Relaxed structures from a DFT study of one K atom on free-standing graphene with a divacancy

They can include metastable forms and reference structures, such as a clean host or a free molecule. Learned potentials proposed many of the starting structures, and made any amorphous part.

A slab (C70K), relaxed in r2SCAN+rVV10:
71
Lattice="14.7285 0 0 -7.3642 12.7552 0 0 0 14" pbc="T T F"
C 12.974 0.023 5.845
C 4.289 0.295 5.826
C 6.743 0.348 5.824
C 9.188 0.39 5.838
C 1.678 1.472 5.839
C 13.831 1.508 5.845
C 4.23 1.706 5.833
C 6.693 1.772 5.825
C 9.126 1.806 5.832
C 11.518 1.853 5.847
C 0.433 2.191 5.847
C 2.944 2.313 5.845
C 5.455 2.461 5.83
C 7.905 2.505 5.825
C 10.327 2.54 5.837
C -1.892 3.863 5.848
C 5.467 3.888 5.836
C 7.916 3.933 5.825
C 10.362 3.948 5.831
C 4.235 4.567 5.849
C 6.697 4.636 5.831
C 11.62 4.603 5.837
C 9.147 4.656 5.825
C -3.073 6.015 5.832
C -0.599 5.956 5.849
C 6.73 6.076 5.837
C 9.176 6.072 5.825
C -1.815 6.684 5.837
C 10.434 6.741 5.825
C 5.526 6.804 5.849
C 7.96 6.8 5.83
C -1.786 8.1 5.832
C 0.664 8.12 5.85
C -4.258 8.153 5.824
C 8.001 8.238 5.834
C -3.001 8.808 5.825
C -0.555 8.823 5.837
C 9.253 8.893 5.828
C 6.832 9.048 5.845
C -2.966 10.216 5.822
C -5.415 10.303 5.828
C -0.544 10.251 5.831
C 1.907 10.295 5.85
C 6.928 10.565 5.84
C -4.157 10.903 5.821
C -1.764 10.95 5.823
C 0.668 10.984 5.838
C -6.47 11.249 5.828
C 5.683 11.284 5.848
C -4.267 12.293 5.827
C -1.826 12.366 5.823
C 0.618 12.408 5.832
C 3.072 12.461 5.85
C -5.613 12.733 5.828
C 11.628 0.463 5.852
C 12.776 2.453 5.851
C 0.529 3.708 5.858
C 2.992 3.78 5.853
C -0.64 4.518 5.853
C 1.775 4.482 5.859
C 1.835 5.952 5.861
C 4.288 6.028 5.855
C 0.631 6.68 5.855
C 3.074 6.728 5.861
C 3.126 8.189 5.861
C 5.586 8.274 5.853
C 1.894 8.868 5.855
C 4.37 8.976 5.859
C 4.417 10.443 5.858
C 3.131 11.05 5.854
K -7.355 12.745 8.179
